Relaxed crystal structures

Cd2Ti4N3 (P-3m1), relaxed in r2SCAN:
{"group": "P-3m1", "cell": {"a": 3.017, "c": 14.539}, "sites": [["Ti", "2d", "1/3", "2/3", 0.0854], ["Ti", "2c", 0, 0, 0.2442], ["Cd", "2d", "1/3", "2/3", 0.4109], ["N", "1a", 0, 0, 0], ["N", "2d", "2/3", "1/3", 0.169]]}

Cd2Ti4N3 (R-3m), relaxed in r2SCAN:
{"group": "R-3m", "cell": {"a": 3.025, "c": 43.279}, "sites": [["Ti", "6c", 0, 0, 0.3047], ["Ti", "6c", 0, 0, 0.0818], ["Cd", "6c", 0, 0, 0.1959], ["N", "3a", 0, 0, 0], ["N", "6c", 0, 0, 0.39]]}

Cd3Ti5N4 (P63/mmc), relaxed in r2SCAN:
{"group": "P6_3/mmc", "cell": {"a": 3.029, "c": 38.758}, "sites": [["Ti", "2a", 0, 0, 0], ["Ti", "4f", "2/3", "1/3", 0.0627], ["Ti", "4f", "1/3", "2/3", 0.1221], ["N", "4f", "1/3", "2/3", 0.0308], ["N", "4e", 0, 0, 0.0949], ["Cd", "4f", "2/3", "1/3", 0.1842], ["Cd", "2c", "1/3", "2/3", 0.25]]}

Hg2Ti4N3 (R-3m), relaxed in r2SCAN:
{"group": "R-3m", "cell": {"a": 3.051, "c": 42.779}, "sites": [["Ti", "6c", 0, 0, 0.3045], ["Ti", "6c", 0, 0, 0.082], ["Hg", "6c", 0, 0, 0.1968], ["N", "3a", 0, 0, 0], ["N", "6c", 0, 0, 0.3904]]}

Mg3Ti5N4 (P63/mmc), relaxed in r2SCAN:
{"group": "P6_3/mmc", "cell": {"a": 3.031, "c": 39.32}, "sites": [["Ti", "2a", 0, 0, 0], ["Ti", "4f", "2/3", "1/3", 0.0617], ["Ti", "4f", "1/3", "2/3", 0.1205], ["N", "4f", "1/3", "2/3", 0.0304], ["N", "4e", 0, 0, 0.0934], ["Mg", "4f", "2/3", "1/3", 0.1833], ["Mg", "2c", "1/3", "2/3", 0.25]]}

Mg6Ti8N7 (P-3m1), relaxed in r2SCAN:
{"group": "P-3m1", "cell": {"a": 3.023, "c": 34.884}, "sites": [["N", "1a", 0, 0, 0], ["Ti", "2d", "1/3", "2/3", 0.0352], ["N", "2d", "2/3", "1/3", 0.0698], ["Ti", "2c", 0, 0, 0.104], ["N", "2d", "1/3", "2/3", 0.1392], ["Ti", "2d", "2/3", "1/3", 0.1747], ["N", "2c", 0, 0, 0.2097], ["Ti", "2d", "1/3", "2/3", 0.2412], ["Mg", "2d", "2/3", "1/3", 0.3121], ["Mg", "2d", "1/3", "2/3", 0.3874], ["Mg", "2d", "2/3", "1/3", 0.4625]]}

Hg3Ti6N5 (P63/mmc), relaxed in r2SCAN:
{"group": "P6_3/mmc", "cell": {"a": 3.039, "c": 43.62}, "sites": [["N", "2a", 0, 0, 0], ["Ti", "4f", "1/3", "2/3", 0.0274], ["N", "4f", "2/3", "1/3", 0.0555], ["Ti", "4e", 0, 0, 0.0838], ["N", "4f", "1/3", "2/3", 0.1117], ["Ti", "4f", "2/3", "1/3", 0.1363], ["Hg", "4e", 0, 0, 0.1897], ["Hg", "2d", "2/3", "1/3", 0.25]]}

Mg6Ti8N7 (P-3m1), relaxed in PBEsol:
{"group": "P-3m1", "cell": {"a": 3.005, "c": 34.822}, "sites": [["N", "1a", 0, 0, 0], ["Ti", "2d", "1/3", "2/3", 0.0349], ["N", "2d", "2/3", "1/3", 0.0694], ["Ti", "2c", 0, 0, 0.1034], ["N", "2d", "1/3", "2/3", 0.1384], ["Ti", "2d", "2/3", "1/3", 0.1736], ["N", "2c", 0, 0, 0.2087], ["Ti", "2d", "1/3", "2/3", 0.2395], ["Mg", "2d", "2/3", "1/3", 0.3101], ["Mg", "2d", "1/3", "2/3", 0.3861], ["Mg", "2d", "2/3", "1/3", 0.462]]}

Mg6Ti8N7 (P-31m), relaxed in r2SCAN:
{"group": "P-31m", "cell": {"a": 5.23, "c": 35.14}, "sites": [["N", "1a", 0, 0, 0], ["Ti", "6k", 0.3176, 0, 0.0359], ["N", "6k", 0.6644, 0, 0.0687], ["Ti", "2e", 0, 0, 0.1035], ["Ti", "4h", "1/3", "2/3", 0.1036], ["N", "6k", 0.3368, 0, 0.1385], ["Ti", "6k", 0.6834, 0, 0.1716], ["N", "2e", 0, 0, 0.2075], ["Ti", "6k", 0.3147, 0, 0.2429], ["N", "6k", 0.6656, 0, 0.2754], ["Mg", "2e", 0, 0, 0.3121], ["Mg", "4h", "1/3", "2/3", 0.3104], ["Mg", "6k", 0.3338, 0, 0.3876], ["Mg", "6k", 0.6666, 0, 0.4626]]}

Mg6Ti8N9 (P-3m1), relaxed in r2SCAN:
{"group": "P-3m1", "cell": {"a": 3.019, "c": 35.134}, "sites": [["N", "1a", 0, 0, 0], ["Ti", "2d", "1/3", "2/3", 0.0349], ["N", "2d", "2/3", "1/3", 0.0692], ["Ti", "2c", 0, 0, 0.1035], ["N", "2d", "1/3", "2/3", 0.1382], ["Ti", "2d", "2/3", "1/3", 0.1734], ["N", "2c", 0, 0, 0.2075], ["Ti", "2d", "1/3", "2/3", 0.2416], ["N", "2d", "2/3", "1/3", 0.276], ["Mg", "2c", 0, 0, 0.3105], ["Mg", "2d", "1/3", "2/3", 0.3876], ["Mg", "2d", "2/3", "1/3", 0.4626]]}

Mg6Ti8N7 (R-3m), relaxed in r2SCAN:
{"group": "R-3m", "cell": {"a": 3.02, "c": 105.228}, "sites": [["N", "3a", 0, 0, 0], ["Ti", "6c", 0, 0, 0.3216], ["N", "6c", 0, 0, 0.3565], ["Ti", "6c", 0, 0, 0.0345], ["N", "6c", 0, 0, 0.2872], ["Ti", "6c", 0, 0, 0.3913], ["N", "6c", 0, 0, 0.0695], ["Ti", "6c", 0, 0, 0.2534], ["Mg", "6c", 0, 0, 0.1037], ["Mg", "6c", 0, 0, 0.2046], ["Mg", "6c", 0, 0, 0.154]]}
